Relaxed point defects in CuGeAsTe (R3m)

Each is one defect in a periodic cell, named by the atoms that it adds and removes. Nearby atoms may have rearranged, and its site needn't be the most stable one. Unless it was free, the lattice is the bulk crystal's, which may come from another functional.

One interstitial Ne atom (As16Cu16Ge16NeTe16), relaxed in r2SCAN+rVV10 with the lattice free:
65
Lattice="-8.2143 -4.7426 -6.6794 0 -9.4851 6.6794 -8.2143 4.7426 6.6794" pbc="T T T"
Cu -8.216 -4.74 -6.671
As -8.216 -4.694 -4.34
Ne -8.216 -7.12 -2.646
Te -8.216 -9.526 -0.758
Te -10.299 -5.917 -0.758
Te -6.132 -5.917 -0.758
Te -12.327 -2.368 -0.767
Te -8.216 -2.373 -0.789
Te -4.105 -2.368 -0.767
Cu -14.369 -3.567 0.008
Cu -2.062 -3.567 0.008
Cu -10.269 -3.549 0.004
Cu -6.162 -3.549 0.004
Cu -8.216 -0.008 0.009
Cu -8.216 -7.12 0.056
As -10.277 -10.667 2.341
As -6.154 -10.667 2.341
As -12.319 -7.131 2.341
As -4.113 -7.131 2.341
As -14.329 -3.59 2.339
As -10.257 -3.56 2.341
As -6.174 -3.56 2.341
As -2.102 -3.59 2.339
As -12.246 0.039 2.336
As -8.216 0 2.35
As -4.185 0.039 2.336
As -8.216 -7.12 2.365
Ge -8.216 -11.84 3.282
Ge -10.269 -8.305 3.297
Ge -6.162 -8.305 3.297
Ge -12.304 -4.759 3.282
Ge -4.127 -4.759 3.282
Ge -8.216 -4.748 3.297
Ge -10.241 -1.193 3.309
Ge -6.19 -1.193 3.309
Ge -14.262 -1.125 3.271
Ge -2.169 -1.125 3.271
Te -14.371 -8.313 5.912
Te -10.26 -8.3 5.896
Te -6.171 -8.3 5.896
Te -2.06 -8.313 5.912
Te -12.32 -4.75 5.891
Te -8.216 -4.759 5.896
Te -4.112 -4.75 5.891
Te -10.26 -1.192 5.912
Te -6.171 -1.192 5.912
Te -8.216 2.366 5.927
Cu -12.306 -9.481 6.678
Cu -4.125 -9.481 6.678
Cu -14.364 -5.941 6.684
Cu -10.272 -5.933 6.688
Cu -6.16 -5.933 6.688
Cu -2.067 -5.941 6.684
Cu -12.311 -2.384 6.684
Cu -8.216 -2.397 6.678
Cu -4.121 -2.384 6.684
As -10.264 -5.937 9.029
As -6.167 -5.937 9.029
As -8.216 -2.466 9.016
Ge -12.31 -7.095 9.989
Ge -8.216 -7.12 10
Ge -4.121 -7.095 9.989
Ge -10.285 -3.586 9.989
Ge -6.147 -3.586 9.989
Ge -8.216 -0.138 9.951
